Relaxed structures from a DFT study of one CO molecule in hydrogenated amorphous carbon (a-C:H) with 36% H (modelled as C96H54)

They can include metastable forms, forms that only their symmetry keeps from distorting, and reference structures, such as a clean host or a free molecule. Many lattices were held, and may come from another functional. Learned potentials proposed many of the starting structures, and made any amorphous part.

A cell of the film with one added CO (97 C, 54 H and 1 O atoms), relaxed in r2SCAN+rVV10:
152
Lattice="10.3738 -0.4074 0.0227 -0.4017 10.5563 0.1752 0.0237 0.1785 10.1646" pbc="T T T"
C 5.127 7.244 0.144
C 5.74 2.357 0.179
C 5.936 4.853 0.195
C 4.948 3.716 0.329
C 3.737 9.345 0.281
H 1.299 9.512 0.293
C 3.375 1.42 0.518
C 4.95 1.069 0.595
H 9.626 6.017 0.673
C 0.732 2.236 0.81
H 6.633 2.442 0.803
C 6.147 6.234 0.787
H 7.189 8.948 0.823
H 10.11 2.275 0.883
H 2.821 0.627 1.031
H 2.076 6.403 0.964
C 8.685 6.465 0.99
H 3.027 9.71 1.019
C 3.147 6.282 1.092
C 4.54 8.352 1.11
C 3.044 2.668 1.223
H 1.234 7.943 1.25
H 0.666 1.284 1.365
C 1.798 3.091 1.416
C 4.066 3.677 1.512
C 5.378 0.34 1.943
C 3.284 4.939 1.945
H 1.065 5.102 1.901
C 6.899 8.965 1.877
C 3.688 7.423 2.046
C 5.416 9.32 2.022
H 7.372 1.18 2.062
C 1.829 4.383 2.209
C 8.556 7.041 2.195
C 1.403 8.348 2.234
H 10.011 9.134 2.196
H 4.711 3.351 2.334
C 6.132 6.469 2.329
H 7.557 9.696 2.356
H 4.491 0.323 2.598
C 7.19 7.603 2.586
C 6.513 0.995 2.72
H 6.542 5.575 2.825
C 2.578 8.119 2.84
H 9.451 4.564 2.918
C 0.171 8.891 2.879
C 4.676 6.713 3.02
C 9.718 7.214 3.096
H 5.185 9.041 3.053
C 3.949 5.323 3.296
H 6.872 0.226 3.419
H 8.311 2.932 3.366
H 4.807 4.672 3.496
C 6.346 2.172 3.629
H 1.161 0.156 3.687
C 1.782 4.158 3.724
H 7.21 7.824 3.661
C -0.127 6.668 3.847
C 7.393 2.942 3.945
H 2.083 3.106 3.883
C 9.782 4.864 3.919
C 0.498 9.674 4.14
H -0.048 3.286 4.236
H 4.472 3.041 4.311
C 2.686 8.452 4.275
C 0.426 4.263 4.434
C 2.915 4.937 4.363
H 0.758 6.904 4.437
C 4.838 7.349 4.363
H 8.894 4.801 4.543
C 5.251 2.348 4.641
H 4.725 1.41 4.841
H 9.984 9.347 4.799
H 5.75 7.113 4.913
C 1.663 9.123 4.908
C 3.851 8.005 5.011
C 7.332 3.492 5.347
H 9 2.17 5.445
H 7.306 4.587 5.429
H 5.521 10.367 5.539
C 3.048 4.717 5.697
H 5.005 5.514 5.742
H 8.716 6.717 5.765
C 6.025 2.877 5.882
C 0.599 4.259 5.931
C 6.659 0.276 6.009
H 7.696 9.245 6.143
H 3.64 10.434 6.051
C 8.519 2.856 6.152
C 1.78 9.508 6.299
C 4.346 4.991 6.438
H 9.622 0.715 6.536
H 3.757 2.076 6.498
C 1.869 4.221 6.489
C 3.99 8.378 6.472
C 7.406 10.23 6.507
H 5.057 8.611 6.624
C 6.468 1.598 6.696
C 8.467 6.27 6.723
C 3.216 9.676 6.726
C 9.684 3.742 6.773
H -0.271 9.567 6.797
C 5.138 3.697 6.9
C 0.742 9.789 7.122
C 8.723 0.533 7.152
C 7.892 1.884 7.223
H 2.438 1.217 7.253
C 4.273 2.518 7.346
C 9.013 5.027 7.257
C 3.689 7.346 7.547
C 4.028 5.931 7.588
C 7.602 6.782 7.633
H 7.058 7.719 7.557
C 2.042 3.622 7.842
C 5.436 1.615 7.879
H 9.758 1.974 7.929
C 9.952 3.013 8.114
C 3.33 10.182 8.142
C 2.614 0.669 8.177
C 5.676 3.924 8.336
C 3.317 3.014 8.445
C 9.26 -0.066 8.478
C 4.969 0.328 8.46
C 0.952 3.233 8.543
C 8.559 4.855 8.516
O 0.988 6.407 8.513
H 8.927 9.402 8.503
C 0.987 10.362 8.505
C 7.696 2.394 8.663
C 3.36 7.734 8.81
C 6.193 2.578 8.861
C 3.979 5.505 8.877
C 7.561 5.919 8.87
C 0.321 0.671 9.046
C 8.772 3.475 9.027
C 4.308 4.068 9.123
C 6.393 5.013 9.08
C 2.975 9.088 9.207
H 8.504 0.022 9.265
H 7.956 1.574 9.335
C 2.705 1.779 9.264
C 0.915 5.713 9.418
H 5.623 7.883 9.435
H 0.854 8.373 9.388
C 1.139 2.075 9.487
C 1.452 9.279 9.463
C 4.978 0.136 9.783
C 3.819 6.674 9.839
H 7.521 7.776 9.898
H 0.2 0.218 10.035
H 8.982 3.453 10.099
C 7.558 6.732 10.22

A cell of the film with one added CO (97 C, 54 H and 1 O atoms), relaxed in r2SCAN+rVV10:
152
Lattice="10.3738 -0.4074 0.0227 -0.4017 10.5563 0.1752 0.0237 0.1785 10.1646" pbc="T T T"
C 5.151 7.171 0.21
C 5.766 2.279 0.256
C 5.977 4.779 0.271
H 1.234 9.278 0.312
C 3.738 9.265 0.344
C 4.983 3.643 0.406
C 3.395 1.347 0.582
C 4.96 0.995 0.664
H 9.668 5.98 0.711
H 7.137 8.865 0.823
C 0.77 2.14 0.876
H 6.656 2.357 0.883
C 6.183 6.166 0.853
H 10.133 2.14 0.963
H 2.099 6.308 1.002
C 8.727 6.421 1.041
H 2.837 0.554 1.092
C 3.17 6.191 1.15
H 3.015 9.626 1.073
C 4.547 8.275 1.175
C 3.068 2.593 1.289
H 1.289 7.861 1.324
H 0.74 1.182 1.42
C 1.821 3.012 1.487
C 4.092 3.598 1.582
C 6.894 8.902 1.887
C 5.367 0.27 2.014
C 3.312 4.858 2.013
H 1.092 5.031 1.973
H 7.342 1.122 2.12
C 3.717 7.333 2.11
C 5.418 9.252 2.083
C 8.594 7.003 2.243
C 1.854 4.307 2.281
C 1.454 8.264 2.308
H -0.282 9.498 2.256
H 7.565 9.649 2.316
H 4.729 3.264 2.408
C 6.175 6.405 2.389
C 7.219 7.562 2.624
H 4.474 0.242 2.66
C 6.492 0.942 2.788
H 6.601 5.522 2.889
C 2.622 8.016 2.918
H 9.468 4.511 3.008
C 0.233 8.821 2.953
C 4.719 6.629 3.08
H 5.213 8.966 3.117
C 9.749 7.165 3.157
H 8.275 2.96 3.398
C 3.987 5.241 3.361
H 6.853 0.167 3.485
O 9.596 0.929 3.46
H 4.843 4.587 3.558
C 6.347 2.117 3.707
H 7.242 7.813 3.692
H 1.267 0.046 3.806
C 9.025 -0.006 3.785
C 1.806 4.096 3.799
C -0.111 6.62 3.921
C 7.386 2.909 4.012
H 2.093 3.039 3.962
C 9.804 4.817 4.006
C 0.591 9.562 4.225
H -0.025 3.251 4.324
H 4.478 2.959 4.414
C 2.952 4.864 4.433
C 4.899 7.258 4.427
C 2.75 8.335 4.352
C 0.456 4.217 4.518
H 0.768 6.86 4.518
H 8.922 4.75 4.638
C 5.268 2.273 4.736
H 4.754 1.329 4.941
H -0.284 9.63 4.878
H 5.821 7.02 4.959
C 1.734 9.001 4.987
C 3.918 7.907 5.084
C 7.346 3.442 5.425
H 9.038 2.145 5.529
H 7.308 4.537 5.516
H 5.551 10.295 5.638
C 3.084 4.649 5.769
H 5.049 5.435 5.815
H 8.788 6.674 5.861
C 6.052 2.809 5.965
C 0.638 4.208 6.012
C 6.69 0.212 6.1
H 3.686 10.347 6.115
C 8.549 2.819 6.236
H 7.719 9.174 6.265
C 1.834 9.416 6.366
C 4.386 4.913 6.509
C 4.039 8.288 6.546
H 9.652 0.656 6.609
H 3.787 2.008 6.578
C 1.905 4.173 6.571
C 7.434 10.166 6.609
H 5.106 8.513 6.716
C 6.503 1.537 6.777
C 8.536 6.223 6.816
H -0.227 9.509 6.834
C 3.266 9.59 6.794
C 9.73 3.696 6.861
C 5.17 3.623 6.979
C 8.757 0.479 7.233
C 0.785 9.729 7.163
H 2.476 1.14 7.322
C 7.928 1.833 7.302
C 4.303 2.449 7.425
C 9.112 4.995 7.367
C 3.709 7.258 7.612
H 7.071 7.629 7.62
C 4.068 5.847 7.657
C 7.639 6.708 7.706
C 2.077 3.587 7.937
C 5.47 1.543 7.959
H 9.801 1.919 8.004
C 2.651 0.589 8.244
C 9.994 2.957 8.197
C 3.368 10.101 8.206
C 5.714 3.849 8.414
C 5.001 0.25 8.534
C 3.351 2.949 8.523
C 9.3 -0.126 8.553
C 0.99 3.184 8.631
C 8.641 4.814 8.621
H 8.955 9.342 8.572
C 1.02 10.283 8.555
C 7.734 2.338 8.743
C 6.227 2.505 8.941
C 4.028 5.429 8.945
C 7.603 5.848 8.947
C 3.381 7.644 8.873
C 0.365 0.599 9.106
C 8.819 3.418 9.111
C 4.349 3.995 9.2
C 6.44 4.934 9.158
H 8.551 -0.034 9.346
C 2.736 1.707 9.329
H 0.92 8.205 9.272
C 3 9.001 9.261
H 8.003 1.519 9.413
C 1.177 2.003 9.55
H 5.644 7.814 9.501
C 1.462 9.139 9.462
C 4.99 0.059 9.856
C 3.851 6.592 9.903
H 7.543 7.712 9.951
H 9.028 3.375 10.183
C 7.59 6.671 10.283
H -0.143 10.698 10.271

A cell of the film with one added CO (97 C, 54 H and 1 O atoms), relaxed in r2SCAN+rVV10:
152
Lattice="10.5787 -0.1327 0.0461 -0.1333 10.3757 0.0288 0.0463 0.0286 10.0844" pbc="T T T"
C 0.393 3.86 0.125
C 8.761 4.681 0.084
C 3.671 1.168 0.179
C 4.023 6.943 0.172
H 6.41 7.84 0.313
H 5.592 3.559 0.434
H 4.928 6.363 0.371
C 10.247 1.007 0.493
C 2.918 3.515 0.517
C 1.511 6.791 0.459
C 8.548 9.326 0.522
C 8.018 2.478 0.639
C 1.476 3.015 0.648
C 2.824 6.038 0.623
C 0.028 6.362 0.626
H 5.635 0.598 0.762
C 1.252 1.67 0.777
C 7.66 3.94 0.823
C 10.119 4.79 0.811
C 2.521 0.863 0.924
H 7.159 1.847 0.894
C 4.074 8.298 0.905
C 2.641 8.814 0.917
C 9.652 10.008 0.944
H 8.384 8.386 1.045
H 0.647 8.558 1.048
C 9.265 1.918 1.357
C 1.506 7.971 1.379
H 4.492 4.484 1.645
H 3.009 5.778 1.647
H 10.209 6.705 1.577
H 9.835 2.708 1.832
H 10.159 9.617 1.822
C 2.44 10.028 1.755
H 4.447 2.761 1.87
C 3.817 3.656 1.863
H 7.5 4.293 1.851
H 9.992 4.585 1.884
H 4.562 8.268 1.884
H 8.917 1.298 2.192
H 9.042 8.383 2.666
H 1.2 5.433 2.821
C 1.263 7.687 2.876
H 0.202 7.81 3.063
C 2.265 9.916 3.099
C 1.71 6.326 3.175
C 3.438 3.802 3.332
H 6.559 7.93 3.273
C 6.237 0.558 3.407
H 7.369 6.37 3.381
H 2.248 0.46 3.636
C 8.671 8.087 3.63
C 2.897 6.276 3.774
C 7.36 7.39 3.8
H 3.53 2.867 3.889
H 4.199 8.048 3.904
C 2.04 8.59 3.856
O 6.113 1.536 3.975
C 3.382 4.908 4.102
C 3.264 7.683 4.347
H 9.536 5.442 4.392
H 9.847 2.864 4.463
H 5.175 6.069 4.562
H 8.13 3.166 4.699
C 9.26 8.396 4.788
C 9.124 3.339 5.143
H 5.605 8.871 5.074
C 10.381 9.302 5.108
C 1.219 8.905 5.197
C 9.356 4.835 5.28
H 1.528 5.396 5.321
C 7.161 7.385 5.33
H 0.579 6.873 5.435
C 3.595 4.974 5.595
C 4.899 5.886 5.605
H 7.094 6.355 5.668
C 10.114 0.021 5.804
C 3.463 7.781 5.948
C 5.961 8.186 5.855
H 5.688 5.257 5.997
C 8.423 7.972 5.953
C 2.113 9.813 5.987
H 4.556 3.031 6.05
C 2.257 5.505 6.112
C 1.006 7.591 6.136
C 0.512 1.143 6.188
C 1.817 0.769 6.274
C 4.851 7.232 6.33
C 8.752 0.118 6.374
C 3.257 9.205 6.403
H 5.622 0.495 6.51
H 0.8 3.244 6.468
C 3.971 3.848 6.463
C 9.219 5.352 6.515
H 2.545 1.494 6.637
C 9.226 2.775 6.579
H 6.768 3.837 6.587
C 2.35 6.924 6.635
C 7.915 9.322 6.615
H 7.349 1.677 6.758
C 0.099 2.47 6.809
H 1.861 4.878 6.909
C 9.179 6.908 6.892
C 8.394 1.484 6.991
C 6.464 9.035 7.081
H 5.758 2.256 7.169
C -0.067 7.77 7.216
H 10.246 8.7 7.319
C 8.757 4.117 7.43
C 5.471 10.203 7.41
C 7.229 4.155 7.526
C 4.004 9.755 7.572
H 6.937 5.193 7.692
H 3.623 0.312 7.809
C 3.803 3.979 7.806
H 8.614 6.888 7.812
C 5.196 7.062 7.869
H 5.479 6.022 8.034
C 2.755 6.664 8.185
C 6.367 8.005 8.243
C 5.68 2.242 8.253
C 0.3 2.291 8.315
H 7.273 7.412 8.258
H 1.348 2.038 8.49
H 10.305 0.075 8.614
C 8.5 1.34 8.573
C 4.352 2.872 8.614
C 3.09 5.084 8.553
C 0.355 7.402 8.584
C 5.926 0.753 8.671
C 6.805 3.265 8.729
C 4.005 7.352 8.707
C 3.802 8.86 8.805
C 9.109 3.828 8.902
C 7.394 0.423 9.022
C 10.004 1.057 9
C 10.478 3.355 9.109
C 1.729 7.402 9.114
H 1.746 9.68 9.127
C 8.136 2.634 9.196
C 2.397 8.858 9.437
H 9.014 7.102 9.476
C 10.069 6.926 9.571
C 6.275 8.661 9.659
C 3.711 2.527 9.757
H 6.179 5.102 9.802
C 7.439 9.661 9.755
C 2.951 4.864 9.878
H 8.387 5.676 9.929
C 4.81 9.221 9.934
C 5.021 0.367 10.006
C 6.466 4.069 10.016

A cell of the film with one added CO (97 C, 54 H and 1 O atoms), relaxed in r2SCAN+rVV10:
152
Lattice="10.5787 -0.1327 0.0461 -0.1333 10.3757 0.0288 0.0463 0.0286 10.0844" pbc="T T T"
C 0.431 3.858 0.123
C 8.789 4.669 0.111
C 3.713 1.166 0.188
C 4.051 6.937 0.178
H 6.439 7.827 0.33
H 4.957 6.359 0.377
C 10.29 0.999 0.49
C 2.956 3.511 0.518
H 5.645 3.489 0.487
C 1.54 6.785 0.464
C 8.587 9.316 0.531
C 1.516 3.007 0.631
C 2.853 6.03 0.625
C 0.058 6.355 0.631
C 1.295 1.658 0.748
C 8.062 2.458 0.662
H 5.67 0.589 0.783
C 10.156 4.783 0.823
C 2.561 0.859 0.929
H 7.21 1.823 0.926
C 7.7 3.918 0.858
C 4.097 8.29 0.914
C 2.664 8.809 0.92
C 9.694 10.001 0.944
H 8.43 8.376 1.057
H 0.672 8.548 1.06
C 9.319 1.909 1.362
C 1.535 7.965 1.386
H 4.545 4.483 1.619
H 3.039 5.766 1.646
H 10.238 6.701 1.58
H 9.884 2.717 1.81
H 10.204 9.614 1.821
C 2.477 10.022 1.761
H 4.5 2.76 1.861
C 3.875 3.658 1.86
H 7.548 4.265 1.888
H 10.046 4.581 1.896
H 4.577 8.255 1.897
H 8.992 1.3 2.214
H 9.091 8.381 2.675
H 1.281 5.443 2.791
C 1.311 7.683 2.887
H 0.249 7.785 3.084
C 2.334 9.904 3.109
C 1.779 6.327 3.164
C 3.538 3.82 3.336
H 6.594 7.98 3.282
C 0.949 3.238 3.428
H 7.368 6.402 3.364
C 8.71 8.088 3.636
H 2.381 0.438 3.663
O 1.026 2.159 3.791
C 2.958 6.285 3.779
C 7.386 7.415 3.799
H 3.666 2.893 3.899
H 4.244 8.06 3.927
C 2.087 8.586 3.867
C 3.46 4.927 4.105
H 9.459 2.792 4.399
H 9.436 5.395 4.381
C 3.308 7.687 4.364
H 5.231 6.079 4.58
C 9.294 8.392 4.797
H 7.869 3.231 4.952
H 5.636 8.89 5.099
C 10.413 9.296 5.121
C 8.943 3.326 5.195
C 1.253 8.902 5.207
C 9.279 4.806 5.284
H 1.583 5.389 5.309
C 7.189 7.395 5.33
H 0.615 6.86 5.432
C 3.654 4.978 5.599
C 4.948 5.894 5.621
H 7.122 6.361 5.654
C 10.139 0.008 5.824
C 5.994 8.193 5.869
H 5.739 5.271 6.019
C 3.499 7.782 5.961
C 8.453 7.967 5.959
C 2.135 9.805 6.017
H 4.611 3.03 6.06
C 2.306 5.499 6.107
C 1.039 7.578 6.137
C 0.526 1.125 6.225
C 1.828 0.752 6.327
C 4.887 7.237 6.344
C 8.778 0.105 6.395
H 0.787 3.242 6.44
C 3.286 9.202 6.422
H 5.658 0.488 6.526
C 4.022 3.848 6.467
C 9.221 5.336 6.523
C 9.203 2.76 6.601
C 2.386 6.917 6.638
C 7.946 9.31 6.634
H 2.555 1.479 6.689
H 6.753 3.882 6.652
H 7.359 1.639 6.796
C 0.095 2.467 6.799
H 1.908 4.864 6.899
C 9.206 6.895 6.893
C 8.407 1.464 7.024
C 6.499 9.029 7.1
H 5.807 2.252 7.19
C -0.036 7.752 7.217
H 10.278 8.682 7.32
C 5.505 10.198 7.428
C 8.766 4.111 7.461
C 7.243 4.168 7.583
C 4.036 9.752 7.587
H 3.659 0.31 7.826
C 3.843 3.974 7.809
H 6.974 5.206 7.783
H 8.644 6.881 7.816
C 5.227 7.059 7.882
H 5.505 6.018 8.044
C 2.786 6.658 8.188
C 5.716 2.234 8.273
C 0.315 2.3 8.307
H 7.305 7.403 8.274
C 6.399 7.997 8.259
H 1.367 2.05 8.468
H 10.341 0.077 8.61
C 8.528 1.328 8.596
C 4.39 2.867 8.62
C 3.126 5.078 8.553
C 0.385 7.389 8.585
C 5.96 0.745 8.691
C 4.035 7.349 8.715
C 6.832 3.254 8.768
C 3.833 8.856 8.816
C 9.132 3.823 8.924
C 7.425 0.412 9.046
C 10.036 1.054 9.002
C 10.503 3.357 9.112
C 1.758 7.395 9.118
H 1.775 9.675 9.129
C 8.167 2.621 9.221
C 2.425 8.853 9.442
H 9.042 7.077 9.473
C 10.099 6.91 9.572
C 6.306 8.65 9.676
C 3.751 2.523 9.763
C 7.471 9.648 9.773
C 2.985 4.858 9.878
H 6.172 5.059 9.87
C 4.841 9.213 9.948
C 5.056 0.36 10.023
H 8.408 5.664 9.966
C 6.494 4.033 10.066

A cell of the film with one added CO (97 C, 54 H and 1 O atoms), relaxed in r2SCAN+rVV10:
152
Lattice="10.5787 -0.1327 0.0461 -0.1333 10.3757 0.0288 0.0463 0.0286 10.0844" pbc="T T T"
C 0.353 3.879 0.136
C 8.72 4.7 0.094
C 3.63 1.186 0.191
C 3.983 6.961 0.185
H 6.37 7.858 0.327
H 5.551 3.578 0.445
H 4.887 6.381 0.384
C 10.206 1.026 0.505
C 2.877 3.533 0.529
C 1.47 6.809 0.472
C 8.508 9.345 0.536
C 7.978 2.497 0.65
C 2.784 6.056 0.636
C -0.013 6.38 0.639
C 1.435 3.034 0.66
H 5.594 0.619 0.773
C 1.211 1.688 0.789
C 7.619 3.959 0.833
C 10.078 4.808 0.821
C 2.48 0.881 0.937
H 7.12 1.867 0.906
C 4.033 8.316 0.918
C 2.6 8.832 0.93
C 9.612 10.027 0.957
H 8.344 8.405 1.059
H 0.606 8.576 1.062
C 9.225 1.938 1.368
C 1.465 7.988 1.392
H 10.168 6.722 1.59
H 4.453 4.5 1.658
H 2.968 5.796 1.659
H 9.795 2.728 1.843
H 10.119 9.638 1.835
C 2.398 10.046 1.767
H 4.406 2.776 1.881
C 3.777 3.672 1.877
H 7.46 4.314 1.86
H 9.95 4.603 1.895
H 4.52 8.286 1.897
H 8.876 1.318 2.203
H 9.005 8.402 2.678
H 1.161 5.45 2.833
C 1.223 7.704 2.889
H 0.162 7.826 3.076
C 2.224 9.934 3.111
O 6.233 0.545 3.217
C 1.67 6.343 3.187
C 3.4 3.819 3.346
H 6.518 7.961 3.284
H 7.321 6.398 3.386
H 2.208 0.478 3.649
C 8.632 8.107 3.642
C 2.857 6.293 3.787
C 7.318 7.415 3.81
H 3.49 2.885 3.904
H 4.159 8.065 3.917
C 2 8.608 3.869
C 6.065 1.264 4.081
C 3.343 4.926 4.116
H 9.489 5.458 4.401
C 3.223 7.701 4.361
H 9.798 2.879 4.472
H 5.135 6.087 4.575
H 8.082 3.181 4.716
C 9.219 8.415 4.8
H 5.56 8.891 5.09
C 10.341 9.32 5.121
C 9.079 3.355 5.155
C 1.179 8.923 5.209
C 9.31 4.851 5.289
H 1.488 5.414 5.334
C 7.119 7.406 5.34
H 0.539 6.891 5.447
C 3.556 4.992 5.608
C 4.859 5.904 5.619
H 7.053 6.375 5.673
C 10.073 0.039 5.816
C 5.92 8.206 5.868
H 5.648 5.275 6.011
C 3.422 7.799 5.962
C 8.382 7.99 5.965
C 2.072 9.831 6
H 4.519 3.05 6.064
C 2.217 5.523 6.125
C 0.965 7.609 6.149
C 0.472 1.162 6.2
C 1.776 0.788 6.285
C 4.811 7.25 6.343
C 8.711 0.136 6.386
C 3.216 9.224 6.416
H 5.581 0.513 6.525
H 0.758 3.262 6.478
C 3.932 3.866 6.477
C 9.177 5.368 6.525
H 2.504 1.513 6.648
C 9.184 2.792 6.591
H 6.727 3.852 6.598
C 2.31 6.942 6.648
C 7.874 9.34 6.628
H 7.308 1.694 6.772
C 0.058 2.488 6.82
H 1.821 4.895 6.922
C 9.137 6.924 6.903
C 8.353 1.502 7.004
C 6.424 9.053 7.095
H 5.716 2.272 7.18
C 10.471 7.654 7.274
H 10.204 8.717 7.331
C 8.715 4.134 7.441
C 5.431 10.221 7.425
C 7.187 4.172 7.537
C 3.963 9.773 7.585
H 6.894 5.21 7.701
H 3.583 0.331 7.822
C 3.763 3.997 7.819
H 8.572 6.904 7.823
C 5.155 7.08 7.883
H 5.438 6.04 8.047
C 2.715 6.682 8.198
C 0.259 2.31 8.325
C 5.639 2.259 8.265
H 7.233 7.429 8.273
C 6.327 8.022 8.257
H 1.307 2.056 8.501
H 10.265 0.093 8.627
C 8.46 1.358 8.586
C 4.312 2.89 8.627
C 3.05 5.102 8.566
C 0.315 7.42 8.596
C 5.885 0.771 8.684
C 6.764 3.283 8.74
C 3.965 7.371 8.72
C 3.761 8.878 8.818
C 9.069 3.847 8.912
C 7.354 0.441 9.036
C 9.964 1.075 9.011
C 10.438 3.374 9.12
C 1.688 7.42 9.126
H 1.706 9.698 9.14
C 8.095 2.652 9.208
C 2.357 8.876 9.449
H 8.973 7.123 9.489
C 10.028 6.946 9.584
C 6.235 8.679 9.672
C 3.671 2.545 9.769
H 6.138 5.12 9.812
C 7.399 9.679 9.768
C 2.911 4.882 9.891
H 8.347 5.695 9.938
C 4.77 9.239 9.947
C 4.98 0.386 10.019
C 6.425 4.087 10.027
